Relaxed structures from a DFT study of MoOCl3 adsorbed on Mo/N-terminated β-Mo2N(001)

They can include metastable forms and reference structures, such as a clean host or a free molecule. Learned potentials proposed many of the starting structures, and made any amorphous part.

A slab (Cl3Mo73N36O), relaxed in rev-vdW-DF2 with the first 72 atoms held:
113
Lattice="12.0037 0 0 -3.0009 9.0027 0 0 0 25" pbc="T T F"
Mo 1.511 1.5 6
Mo 7.512 1.5 6
Mo -1.49 4.501 6
Mo 4.511 4.501 6
Mo 1.51 7.502 6
Mo 7.512 7.502 6
N 0.01 0 6.094
N 6.012 0 6.094
N 3.011 3.001 6.094
N 9.013 3.001 6.094
N 0.01 6.002 6.094
N 6.012 6.002 6.094
Mo 4.511 1.5 6.188
Mo 10.513 1.5 6.188
Mo 1.511 4.501 6.188
Mo 7.512 4.501 6.188
Mo -1.49 7.502 6.188
Mo 4.511 7.502 6.188
Mo 3.011 0 7.997
Mo 9.013 0 7.997
Mo 0.01 3.001 7.997
Mo 6.012 3.001 7.997
Mo 3.011 6.002 7.997
Mo 9.013 6.002 7.997
N 1.511 1.5 8.091
N 7.512 1.5 8.091
N -1.49 4.501 8.091
N 4.511 4.501 8.091
N 1.51 7.502 8.091
N 7.512 7.502 8.091
Mo 0.01 0 8.185
Mo 6.012 0 8.185
Mo 3.011 3.001 8.185
Mo 9.013 3.001 8.185
Mo 0.01 6.002 8.185
Mo 6.012 6.002 8.185
Mo 4.511 1.5 9.993
Mo 10.513 1.5 9.993
Mo 1.511 4.501 9.993
Mo 7.512 4.501 9.993
Mo -1.49 7.502 9.993
Mo 4.511 7.502 9.993
N 3.011 0 10.088
N 9.013 0 10.088
N 0.01 3.001 10.088
N 6.012 3.001 10.088
N 3.011 6.002 10.088
N 9.013 6.002 10.088
Mo 1.511 1.5 10.182
Mo 7.512 1.5 10.182
Mo -1.49 4.501 10.182
Mo 4.511 4.501 10.182
Mo 1.51 7.502 10.182
Mo 7.512 7.502 10.182
Mo 0.01 0 11.99
Mo 6.012 0 11.99
Mo 3.011 3.001 11.99
Mo 9.013 3.001 11.99
Mo 0.01 6.002 11.99
Mo 6.012 6.002 11.99
N 4.511 1.5 12.084
N 10.513 1.5 12.084
N 1.511 4.501 12.084
N 7.512 4.501 12.084
N -1.49 7.502 12.084
N 4.511 7.502 12.084
Mo 3.011 0 12.178
Mo 9.013 0 12.178
Mo 0.01 3.001 12.178
Mo 6.012 3.001 12.178
Mo 3.011 6.002 12.178
Mo 9.013 6.002 12.178
N 6.004 0.009 14.049
N 2.997 3.014 14.048
N 9.025 2.989 14.049
N 6.014 5.998 14.037
Mo 7.503 1.474 14.144
Mo 4.522 4.528 14.149
N 0.01 6.004 14.053
Mo 1.53 7.517 14.14
Mo 7.493 7.49 14.136
N -2.989 9 14.051
Mo 1.505 1.5 14.157
Mo 10.543 1.524 14.249
Mo -1.484 4.498 14.158
Mo 1.478 4.48 14.25
Mo 4.506 1.521 14.254
Mo 7.507 4.482 14.255
Mo -1.487 7.506 14.259
Mo 4.518 7.497 14.256
Mo 0.049 0.015 16.044
Mo 0.007 3.003 15.965
Mo 3.003 2.968 16.035
Mo 6.011 3.004 15.966
Mo 9.016 3.043 16.037
Mo -0.034 5.99 16.045
Mo 9.02 6.005 15.967
Mo -0.003 9.001 15.974
Mo 3.02 6.028 16.067
Mo 3.069 8.959 16.138
Mo 5.998 8.982 16.063
N 7.518 1.559 16.243
Mo 5.944 6.052 16.174
N 1.441 7.517 16.232
N 7.575 7.492 16.234
N 4.501 4.449 16.257
N 1.501 1.516 16.355
N -1.487 4.492 16.359
Mo 4.581 7.439 18.1
O 5.862 6.139 18.182
Cl 9.193 0.176 18.52
Cl 2.816 5.856 18.524
Cl 5.854 0.182 18.596

A slab (Cl3Mo73N36O), relaxed in rev-vdW-DF2 with the first 72 atoms held:
113
Lattice="12.0037 0 0 -3.0009 9.0027 0 0 0 25" pbc="T T F"
Mo 1.511 1.5 6
Mo 7.512 1.5 6
Mo -1.49 4.501 6
Mo 4.511 4.501 6
Mo 1.51 7.502 6
Mo 7.512 7.502 6
N 0.01 0 6.094
N 6.012 0 6.094
N 3.011 3.001 6.094
N 9.013 3.001 6.094
N 0.01 6.002 6.094
N 6.012 6.002 6.094
Mo 4.511 1.5 6.188
Mo 10.513 1.5 6.188
Mo 1.511 4.501 6.188
Mo 7.512 4.501 6.188
Mo -1.49 7.502 6.188
Mo 4.511 7.502 6.188
Mo 3.011 0 7.997
Mo 9.013 0 7.997
Mo 0.01 3.001 7.997
Mo 6.012 3.001 7.997
Mo 3.011 6.002 7.997
Mo 9.013 6.002 7.997
N 1.511 1.5 8.091
N 7.512 1.5 8.091
N -1.49 4.501 8.091
N 4.511 4.501 8.091
N 1.51 7.502 8.091
N 7.512 7.502 8.091
Mo 0.01 0 8.185
Mo 6.012 0 8.185
Mo 3.011 3.001 8.185
Mo 9.013 3.001 8.185
Mo 0.01 6.002 8.185
Mo 6.012 6.002 8.185
Mo 4.511 1.5 9.993
Mo 10.513 1.5 9.993
Mo 1.511 4.501 9.993
Mo 7.512 4.501 9.993
Mo -1.49 7.502 9.993
Mo 4.511 7.502 9.993
N 3.011 0 10.088
N 9.013 0 10.088
N 0.01 3.001 10.088
N 6.012 3.001 10.088
N 3.011 6.002 10.088
N 9.013 6.002 10.088
Mo 1.511 1.5 10.182
Mo 7.512 1.5 10.182
Mo -1.49 4.501 10.182
Mo 4.511 4.501 10.182
Mo 1.51 7.502 10.182
Mo 7.512 7.502 10.182
Mo 0.01 0 11.99
Mo 6.012 0 11.99
Mo 3.011 3.001 11.99
Mo 9.013 3.001 11.99
Mo 0.01 6.002 11.99
Mo 6.012 6.002 11.99
N 4.511 1.5 12.084
N 10.513 1.5 12.084
N 1.511 4.501 12.084
N 7.512 4.501 12.084
N -1.49 7.502 12.084
N 4.511 7.502 12.084
Mo 3.011 0 12.178
Mo 9.013 0 12.178
Mo 0.01 3.001 12.178
Mo 6.012 3.001 12.178
Mo 3.011 6.002 12.178
Mo 9.013 6.002 12.178
N 3.004 3.003 14.041
N -0.003 6.013 14.048
N 3.015 8.996 14.041
N 0.007 0 14.052
Mo 1.514 1.517 14.121
Mo 7.489 1.494 14.149
N 9.009 2.999 14.056
N 6.022 5.986 14.053
Mo 1.526 7.511 14.125
Mo 4.516 1.504 14.239
Mo -1.503 4.51 14.158
Mo 4.509 4.471 14.152
Mo -1.534 7.468 14.247
Mo 7.521 7.497 14.159
Mo 10.514 1.502 14.263
Mo 1.513 4.525 14.25
Mo 7.541 4.521 14.255
Mo 4.509 7.477 14.252
Mo 9.031 0.005 15.968
Mo -0.002 2.999 15.965
Mo 9.054 3.015 16.05
Mo -0.003 5.971 16.037
Mo 3.011 6.003 15.962
Mo 6.028 6.035 16.042
Mo 9.015 6.004 15.972
Mo 8.978 8.987 16.046
Mo 3.037 0.035 16.096
Mo 5.968 0.047 16.113
Mo 3.071 2.972 16.113
Mo 5.999 2.977 16.096
N 1.443 1.524 16.222
N 7.585 1.487 16.242
N 1.514 7.446 16.233
N 4.521 4.561 16.253
N -1.499 4.517 16.357
N 7.524 7.491 16.359
O 3.127 0.129 18.1
Mo 4.421 1.409 18.075
Cl 6.154 3.128 18.567
Cl 2.819 3.173 18.561
Cl 3.174 8.801 18.561
